Relaxed point defects in Pb7Tl (Fm-3m)

Each is one defect in a periodic cell, named by the atoms that it adds and removes. Nearby atoms may have rearranged, and its site needn't be the most stable one. Unless it was free, the lattice is the bulk crystal's, which may come from another functional.

Cu in place of one Tl atom (CuPb42Tl5), relaxed in r2SCAN:
48
Lattice="-4.9827 9.9655 4.9827 9.9655 -4.9827 4.9827 0 9.9655 -9.9655" pbc="T T T"
Pb 4.933 7.49 -7.482
Pb 2.427 9.983 -7.472
Pb 0.006 4.953 -4.955
Pb 2.471 7.469 -4.974
Pb 7.416 7.473 -4.998
Tl -0.029 9.998 -4.953
Pb 4.95 9.98 -4.972
Pb 5.028 2.504 -2.481
Pb 9.948 2.509 -2.486
Pb 2.511 4.945 -2.498
Pb 7.479 4.995 -2.476
Pb 0.019 7.472 -2.492
Pb 4.974 7.469 -2.523
Pb 2.495 9.987 -2.51
Pb -0.055 12.466 -2.513
Pb -2.572 14.957 -2.499
Tl -0.006 4.906 -0.073
Pb 2.459 2.503 0.033
Pb 7.501 2.499 0.049
Pb 4.99 4.976 0.02
Pb -2.478 7.507 -0.019
Pb 2.467 7.457 0.015
Pb 7.4 7.496 0.001
Pb 0.022 9.969 -0.003
Tl 4.944 10.009 -0.045
Pb -2.563 12.388 -0.014
Pb 2.491 12.474 -0.004
Tl -0.012 14.937 -0.026
Pb 4.95 14.945 -0.002
Tl 5.009 0.044 0.084
Pb 7.439 -0.031 2.489
Pb -0.04 2.515 2.47
Pb 2.506 4.992 2.54
Pb 0.038 7.442 2.477
Pb 4.899 7.429 2.55
Pb -2.37 9.981 2.546
Pb 2.463 9.961 2.503
Pb 4.945 2.607 2.645
Pb 7.317 4.996 2.622
Pb 2.492 2.543 4.967
Pb -0.002 4.998 4.966
Pb 2.494 7.418 4.97
Pb -2.514 7.486 4.958
Cu 5.976 4.919 5.259
Pb 5.023 2.757 7.238
Pb 4.984 7.194 7.257
Pb 2.471 4.988 7.401
Pb 7.452 0.044 7.45

Cu in place of one Pb atom (CuPb41Tl6), relaxed in r2SCAN:
48
Lattice="-4.9827 9.9655 4.9827 9.9655 -4.9827 4.9827 0 9.9655 -9.9655" pbc="T T T"
Pb 7.405 7.405 -4.978
Pb 2.446 7.49 -5.004
Tl -0.028 9.991 -5.011
Pb 2.426 12.483 -5.017
Pb 9.947 2.638 -2.633
Pb 7.47 4.978 -2.572
Pb 2.409 4.956 -2.472
Pb -0.026 7.465 -2.495
Pb 4.938 7.475 -2.518
Pb -2.495 9.994 -2.471
Pb 2.459 9.983 -2.504
Pb -0.032 12.483 -2.505
Pb -2.536 14.962 -2.517
Pb -0.021 17.405 -2.514
Pb 4.934 12.516 -2.426
Pb 2.466 14.923 -2.419
Pb 0.003 2.214 -2.157
Pb 9.925 0.022 -0.006
Cu 0.974 0.245 0.032
Pb 2.589 2.528 0.035
Pb 7.451 2.498 0.007
Tl -0.017 4.965 0.025
Pb 5.054 5.06 -0.039
Pb -2.477 7.475 0.025
Pb 2.472 7.466 -0.014
Pb 7.476 7.479 -0.034
Pb 0.043 10.002 -0.039
Tl 4.967 9.97 -0.028
Pb -2.574 12.438 0.039
Pb 2.498 12.488 -0.016
Tl -0.076 14.934 -0.002
Pb -0.008 2.278 2.249
Pb 2.476 0.002 2.456
Pb 7.471 -0.019 2.517
Pb 5.062 2.475 2.527
Pb 2.492 4.991 2.504
Pb 0.049 7.462 2.527
Pb 4.971 7.469 2.493
Pb 2.488 9.971 2.483
Pb -0.009 12.441 2.484
Pb -2.526 9.947 2.56
Pb 5.006 0.043 5.032
Pb -0.002 4.974 4.966
Tl 4.961 4.976 5.019
Pb 2.503 7.45 5.033
Pb -2.629 7.597 4.964
Tl 0.01 9.934 5.01
Pb 7.453 0.006 7.46
